Relaxed structures: Pd(001) on TiO2(110) (brookite structure)

The metal film is strained to fit the substrate, and the learned potential PET-MAD placed it. DFT then relaxed the substrate's upper half and the film's two nearest planes, with the rest of the film rigid.

The strained film alone (32 Pd atoms), relaxed in r2SCAN+rVV10:
32
Lattice="0 5.4434 0 -10.5028 0 0 0 0 26.8493" pbc="T T F"
Pd -5.189 2.683 14.972
Pd -5.198 5.403 14.967
Pd -10.447 1.355 15.229
Pd -7.669 1.383 15.223
Pd -2.726 1.366 15.224
Pd -10.439 4.077 15.229
Pd -7.659 4.104 15.224
Pd -2.716 4.085 15.223
Pd -9.124 0.008 17.218
Pd -1.264 0.009 17.22
Pd -9.123 2.73 17.223
Pd -1.263 2.731 17.219
Pd -6.501 0.036 17.294
Pd -3.887 0.011 17.294
Pd -3.884 2.732 17.299
Pd -6.5 2.757 17.292
Pd -10.445 1.376 19.285
Pd -7.82 1.376 19.285
Pd -5.194 1.376 19.285
Pd -2.568 1.376 19.285
Pd -10.445 4.098 19.285
Pd -7.82 4.098 19.285
Pd -5.194 4.098 19.285
Pd -2.568 4.098 19.285
Pd -9.133 0.015 21.231
Pd -6.507 0.015 21.231
Pd -3.881 0.015 21.231
Pd -1.256 0.015 21.231
Pd -9.133 2.737 21.231
Pd -6.507 2.737 21.231
Pd -3.881 2.737 21.231
Pd -1.256 2.737 21.231

The substrate's slab alone (32 O and 16 Ti atoms), relaxed in r2SCAN+rVV10:
48
Lattice="0 5.4434 0 -10.5028 0 0 0 0 26.8493" pbc="T T F"
O -6.05 1.974 5.5
O -0.985 3.722 5.784
O -8.752 4.314 5.97
O -8.629 1.864 6.11
O -3.241 5.202 6.058
Ti -4.798 0.796 6.253
Ti -7.122 3.183 6.277
O -0.433 0.993 6.458
O -3.63 2.246 6.528
O -6.075 4.71 6.454
Ti -10.172 2.935 6.616
Ti -1.69 5.083 6.922
Ti -9.16 0.308 7.065
O -10.273 4.433 7.96
O -5.045 0.899 8.089
O -7.306 3.223 8.161
Ti -3.477 2.324 8.275
O -7.833 0.509 8.415
O -1.94 3.429 8.383
O -9.879 2.006 8.496
O -2.271 0.665 8.569
Ti -6.151 4.905 8.569
O -4.761 3.627 8.73
Ti -8.133 2.206 9.537
Ti -0.387 3.237 9.452
O -3.758 1.819 10.261
Ti -2.367 0.541 10.422
O -6.245 4.783 10.422
O -9.143 3.439 10.493
O -6.58 2.021 10.607
O -0.686 4.938 10.575
Ti -5.041 3.123 10.715
O -1.213 2.224 10.83
O -3.473 4.547 10.902
O -8.748 1.013 11.029
Ti -9.863 5.139 11.924
Ti -6.827 0.365 12.069
Ti -8.847 2.514 12.373
O -2.442 0.736 12.536
O -4.887 3.2 12.464
O -8.085 4.453 12.53
Ti -1.395 2.263 12.715
Ti -3.719 4.649 12.739
O -5.277 0.244 12.934
O -10.391 3.583 12.879
O -10.268 1.133 13.019
O -7.532 1.724 13.206
O -2.467 3.471 13.494

The strained film alone (32 Pd atoms), relaxed in r2SCAN+rVV10:
32
Lattice="0 5.4434 0 -10.5028 0 0 0 0 26.8493" pbc="T T F"
Pd -10.498 1.513 15.518
Pd -7.872 1.513 15.518
Pd -5.247 1.513 15.518
Pd -2.621 1.513 15.518
Pd -10.498 4.234 15.518
Pd -7.872 4.234 15.518
Pd -5.247 4.234 15.518
Pd -2.621 4.234 15.518
Pd -9.184 0.153 17.527
Pd -6.558 0.153 17.527
Pd -3.933 0.153 17.527
Pd -1.307 0.153 17.527
Pd -9.184 2.874 17.527
Pd -6.558 2.874 17.527
Pd -3.933 2.874 17.527
Pd -1.307 2.874 17.527
Pd -10.495 1.515 19.549
Pd -7.87 1.515 19.549
Pd -5.244 1.515 19.549
Pd -2.618 1.515 19.549
Pd -10.495 4.237 19.549
Pd -7.87 4.237 19.549
Pd -5.244 4.237 19.549
Pd -2.618 4.237 19.549
Pd -9.182 0.154 21.495
Pd -6.557 0.154 21.495
Pd -3.931 0.154 21.495
Pd -1.305 0.154 21.495
Pd -9.182 2.876 21.495
Pd -6.557 2.876 21.495
Pd -3.931 2.876 21.495
Pd -1.305 2.876 21.495
